Relaxed structures: Fm-3m KF(100) on P4/nmm CaHI(001)

5 cells of KF(100) on 4 of CaHI(001), with [031] along [100]; the film is strained by −3.8% and −3.8% in the plane and +1.5% along its normal. The learned potential PET-MAD placed the film on the substrate, for up to three pairs of terminations. DFT then relaxed up to 6 Å on each side of the interface, with the rest of the substrate held and the rest of the film rigid, and the same atoms of each slab alone.

The interface (24 Ca, 35 F, 24 H, 24 I and 35 K atoms), relaxed in r2SCAN+rVV10:
142
Lattice="8.0232 0 0 0 8.0232 0 0 0 56" pbc="T T F"
I 2.009 4.011 6.675
I 6.02 4.011 6.675
I 2.009 8.022 6.675
I 6.02 8.022 6.675
Ca 0.002 2.004 8.268
Ca 4.013 2.004 8.268
Ca 0.002 6.016 8.268
Ca 4.013 6.016 8.268
H 0.002 0 9.48
H 4.014 0 9.48
H 2.004 2.005 9.48
H 6.016 2.005 9.48
H 0.002 4.011 9.48
H 4.014 4.011 9.48
H 2.004 6.017 9.48
H 6.016 6.017 9.48
Ca 2.006 0 10.692
Ca 6.017 0 10.692
Ca 2.006 4.012 10.692
Ca 6.017 4.012 10.692
I 0 2.006 12.264
I 4.012 2.006 12.264
I 0 6.017 12.264
I 4.012 6.017 12.264
I 2.006 0 15.449
I 6.017 0 15.449
I 2.006 4.012 15.449
I 6.017 4.012 15.449
Ca 0 2.006 17.021
Ca 4.012 2.006 17.021
Ca 0 6.017 17.021
Ca 4.012 6.017 17.021
H 0 0 18.235
H 4.012 0 18.235
H 2.006 2.006 18.235
H 6.017 2.006 18.235
H 0 4.012 18.235
H 4.012 4.012 18.235
H 2.006 6.017 18.235
H 6.017 6.017 18.235
Ca 2.006 0 19.45
Ca 6.017 0 19.45
Ca 2.006 4.012 19.45
Ca 6.017 4.012 19.45
I 0 2.006 21.022
I 4.012 2.006 21.022
I 0 6.017 21.022
I 4.012 6.017 21.022
I 2.006 0 24.207
I 6.017 0 24.207
I 2.006 4.012 24.207
I 6.017 4.012 24.207
Ca 0 2.008 25.779
Ca 4.013 2.007 25.781
Ca 4.011 6.016 25.781
Ca 8.021 6.016 25.779
H 4.012 0 26.983
H 8.022 0.001 26.985
H 2.005 2.007 26.983
H 6.02 2.008 26.987
H -0.001 4.013 26.987
H 4.012 4.011 26.986
H 2.001 6.017 26.985
H 6.016 6.018 26.986
Ca 2.003 0 28.191
Ca 6.019 0.002 28.197
Ca 2.004 4.011 28.201
Ca 6.019 4.013 28.207
I 0.003 2.001 29.79
I 4.006 2.001 29.772
I 0.002 6.017 29.789
I 4.012 6.027 29.766
K 1.856 0.537 33.204
F 2.652 2.945 33.239
K 0.249 3.749 33.205
F 5.866 4.546 33.216
K 6.665 6.953 33.231
F 7.47 1.334 33.275
K 5.066 2.141 33.267
K 3.458 5.348 33.278
F 1.056 6.156 33.272
F 4.261 7.758 33.254
F 1.857 0.544 35.886
K 7.474 1.343 35.92
F 5.063 2.152 35.908
K 2.651 2.95 35.912
F 0.249 3.754 35.885
K 5.872 4.556 35.904
F 3.463 5.356 35.915
K 1.052 6.162 35.924
F 6.665 6.961 35.896
K 4.26 7.768 35.92
K 1.86 0.539 38.59
F 7.476 1.341 38.59
K 5.069 2.143 38.59
F 2.662 2.946 38.59
K 0.255 3.748 38.59
F 5.872 4.55 38.59
K 3.465 5.353 38.59
F 1.058 6.155 38.59
K 6.674 6.957 38.59
F 4.267 7.759 38.59
F 1.86 0.539 41.268
K 7.476 1.341 41.268
F 5.069 2.143 41.268
K 2.662 2.946 41.268
F 0.255 3.748 41.268
K 5.872 4.55 41.268
F 3.465 5.353 41.268
K 1.058 6.155 41.268
F 6.674 6.957 41.268
K 4.267 7.759 41.268
K 1.86 0.539 43.946
F 7.476 1.341 43.946
K 5.069 2.143 43.946
F 2.662 2.946 43.946
K 0.255 3.748 43.946
F 5.872 4.55 43.946
K 3.465 5.353 43.946
F 1.058 6.155 43.946
K 6.674 6.957 43.946
F 4.267 7.759 43.946
F 1.867 0.547 46.634
K 7.485 1.348 46.628
F 5.077 2.151 46.634
K 2.671 2.953 46.628
F 0.263 3.756 46.634
K 5.88 4.558 46.628
F 3.472 5.361 46.634
K 1.066 6.162 46.628
F 6.681 6.965 46.634
K 4.275 7.767 46.628
K 1.86 0.539 49.313
F 7.475 1.342 49.291
K 5.069 2.144 49.313
F 2.661 2.946 49.291
K 0.255 3.748 49.313
F 5.871 4.551 49.291
K 3.465 5.353 49.313
F 1.057 6.156 49.291
K 6.674 6.958 49.313
F 4.266 7.76 49.291

The strained slab of Fm-3m KF(100) alone (35 F and 35 K atoms), relaxed in r2SCAN+rVV10:
70
Lattice="8.0232 0 0 0 8.0232 0 0 0 30.24" pbc="T T F"
K 1.861 0.541 7.067
F 7.474 1.34 7.099
K 5.069 2.145 7.075
F 2.661 2.947 7.096
K 0.256 3.75 7.084
F 5.87 4.548 7.101
K 3.462 5.357 7.067
F 1.056 6.157 7.094
K 6.676 6.956 7.075
F 4.268 7.762 7.093
F 1.861 0.538 9.76
K 7.476 1.339 9.772
F 5.068 2.143 9.763
K 2.662 2.945 9.771
F 0.255 3.748 9.765
K 5.872 4.548 9.773
F 3.464 5.353 9.762
K 1.058 6.153 9.773
F 6.674 6.956 9.766
K 4.266 7.761 9.77
K 1.863 0.537 12.451
F 7.479 1.339 12.451
K 5.072 2.142 12.451
F 2.665 2.944 12.451
K 0.258 3.746 12.451
F 5.875 4.549 12.451
K 3.467 5.351 12.451
F 1.06 6.153 12.451
K 6.677 6.955 12.451
F 4.27 7.758 12.451
F 1.863 0.537 15.129
K 7.479 1.339 15.129
F 5.072 2.142 15.129
K 2.665 2.944 15.129
F 0.258 3.746 15.129
K 5.875 4.549 15.129
F 3.467 5.351 15.129
K 1.06 6.153 15.129
F 6.677 6.955 15.129
K 4.27 7.758 15.129
K 1.863 0.537 17.807
F 7.479 1.339 17.807
K 5.072 2.142 17.807
F 2.665 2.944 17.807
K 0.258 3.746 17.807
F 5.875 4.549 17.807
K 3.467 5.351 17.807
F 1.06 6.153 17.807
K 6.677 6.955 17.807
F 4.27 7.758 17.807
F 1.87 0.545 20.494
K 7.487 1.347 20.489
F 5.079 2.15 20.494
K 2.674 2.951 20.489
F 0.265 3.754 20.494
K 5.883 4.556 20.489
F 3.475 5.359 20.494
K 1.069 6.161 20.489
F 6.684 6.963 20.494
K 4.278 7.765 20.489
K 1.863 0.538 23.174
F 7.478 1.34 23.152
K 5.072 2.142 23.174
F 2.664 2.945 23.152
K 0.258 3.747 23.174
F 5.873 4.549 23.152
K 3.467 5.351 23.174
F 1.06 6.154 23.152
K 6.677 6.956 23.174
F 4.269 7.759 23.152
